Relaxed crystal structures

LiCuO2 (Cmcm), relaxed in r2SCAN+U:
{"group": "Cmcm", "cell": {"a": 2.692, "b": 5.705, "c": 9.76}, "sites": [["Li", "4a", 0, 0, 0], ["Cu", "4c", 0, 0.2011, 0.25], ["O", "8f", 0, 0.3015, 0.6231]]}

LiCuO2 (P21/c), relaxed in r2SCAN+U:
{"group": "P2_1/c", "cell": {"a": 6.048, "b": 7.721, "c": 6.231, "beta": 93.93}, "sites": [["Li", "2a", 0, 0, 0], ["Li", "2d", 0.5, 0, 0.5], ["Li", "4e", 0.2651, 0.757, 0.2729], ["Cu", "2c", 0, 0, 0.5], ["Cu", "2b", 0.5, 0, 0], ["Cu", "4e", 0.2519, 0.2423, 0.7768], ["O", "4e", 0.2798, 0.0059, 0.7847], ["O", "4e", 0.5123, 0.2362, 0.9563], ["O", "4e", 0.0144, 0.2322, 0.5763], ["O", "4e", 0.2137, 0.4777, 0.7997]]}

LiCuO2 (P21/c), relaxed in r2SCAN+U:
{"group": "P2_1/c", "cell": {"a": 12.249, "b": 7.708, "c": 6.259, "beta": 99.34}, "sites": [["Li", "2a", 0, 0, 0], ["Li", "4e", 0.132, 0.7574, 0.2956], ["Li", "4e", 0.2529, 0.0036, 0.5313], ["Li", "4e", 0.3749, 0.2494, 0.2699], ["Li", "2d", 0.5, 0, 0.5], ["Cu", "2c", 0, 0, 0.5], ["Cu", "4e", 0.1254, 0.241, 0.7999], ["Cu", "4e", 0.2488, -0.0022, 0.0476], ["Cu", "4e", 0.3745, 0.7486, 0.2721], ["Cu", "2b", 0.5, 0, 0], ["O", "4e", 0.007, 0.2316, 0.5781], ["O", "4e", 0.1383, 0.0044, 0.8156], ["O", "4e", 0.1063, 0.4769, 0.8196], ["O", "4e", 0.254, 0.2338, 0.0032], ["O", "4e", 0.2417, 0.7607, 0.0852], ["O", "4e", 0.3563, 0.9848, 0.2905], ["O", "4e", 0.3934, 0.5127, 0.257], ["O", "4e", 0.5066, 0.7357, 0.4586]]}

LiCuO2 (C2/c), relaxed in r2SCAN+U:
{"group": "C2/c", "cell": {"a": 20.079, "b": 7.716, "c": 6.257, "beta": 115.62}, "sites": [["Li", "4c", 0.25, 0.25, 0], ["Li", "8f", 0.3381, 0.0075, 0.3758], ["Li", "8f", 0.4186, 0.2535, 0.686], ["Li", "4a", 0, 0, 0], ["Cu", "4d", 0.25, 0.25, 0.5], ["Cu", "8f", 0.3336, 0.4911, 0.8758], ["Cu", "8f", 0.4162, 0.2485, 0.1986], ["Cu", "4b", 0, 0.5, 0], ["O", "8f", 0.2545, 0.4816, 0.5818], ["O", "8f", 0.3423, 0.2547, 0.8993], ["O", "8f", 0.3209, 0.7268, 0.884], ["O", "8f", 0.4197, 0.4841, 0.1566], ["O", "8f", 0.4114, 0.0118, 0.2325], ["O", "8f", 0.4881, 0.2358, 0.507]]}

LiCuO2 (P-1), relaxed in r2SCAN+U:
{"group": "P-1", "cell": {"a": 4.899, "b": 4.967, "c": 14.028, "alpha": 97.4, "beta": 86.82, "gamma": 102.45}, "sites": [["Cu", "1a", 0, 0, 0], ["Cu", "2i", -0.009, 0.5321, 0.1103], ["Cu", "2i", 0.4319, 0.5376, 0.2222], ["Cu", "2i", 0.858, 0.5224, 0.3338], ["Cu", "2i", 0.2868, 0.5078, 0.4443], ["Li", "1e", 0.5, 0.5, 0], ["Li", "2i", 0.4956, 0.0378, 0.1193], ["Li", "2i", 0.9309, 0.0288, 0.2221], ["Li", "2i", 0.3592, 0.0222, 0.3349], ["Li", "2i", 0.7867, 0.0074, 0.4441], ["O", "2i", 0.7711, 0.2556, 0.0297], ["O", "2i", 0.7853, 0.7873, 0.0884], ["O", "2i", 0.2186, 0.3003, 0.1322], ["O", "2i", 0.2213, 0.7828, 0.1966], ["O", "2i", 0.6318, 0.2822, 0.2468], ["O", "2i", 0.657, 0.7774, 0.3106], ["O", "2i", 0.06, 0.2688, 0.3569], ["O", "2i", 0.086, 0.7619, 0.4207], ["O", "2i", 0.4866, 0.2532, 0.4682]]}

LiCuO2 (C2/c), relaxed in r2SCAN+U:
{"group": "C2/c", "cell": {"a": 32.454, "b": 7.704, "c": 6.26, "beta": 111.28}, "sites": [["Li", "4c", 0.25, 0.25, 0], ["Li", "8f", 0.3028, 0.0075, 0.3529], ["Li", "8f", 0.3512, 0.2537, 0.6412], ["Li", "8f", 0.3999, 0.4993, 0.4326], ["Li", "8f", 0.45, 0.2498, 0.7162], ["Li", "4b", 0, 0.5, 0], ["Cu", "4d", 0.25, 0.25, 0.5], ["Cu", "8f", 0.3001, 0.491, 0.8544], ["Cu", "8f", 0.3495, 0.2476, 0.1557], ["Cu", "8f", 0.3997, 0.9983, 0.4351], ["Cu", "8f", 0.4498, 0.2507, 0.2177], ["Cu", "4a", 0, 0, 0], ["O", "8f", 0.2528, 0.4817, 0.5811], ["O", "8f", 0.3053, 0.2542, 0.8758], ["O", "8f", 0.2925, 0.7269, 0.8659], ["O", "8f", 0.3515, 0.4838, 0.1135], ["O", "8f", 0.3467, 0.0105, 0.1905], ["O", "8f", 0.3925, 0.2347, 0.4453], ["O", "8f", 0.4073, 0.7624, 0.428], ["O", "8f", 0.4524, 0.9853, 0.6796], ["O", "8f", 0.4472, 0.5133, 0.7556], ["O", "8f", 0.4922, 0.7362, 0.0074]]}
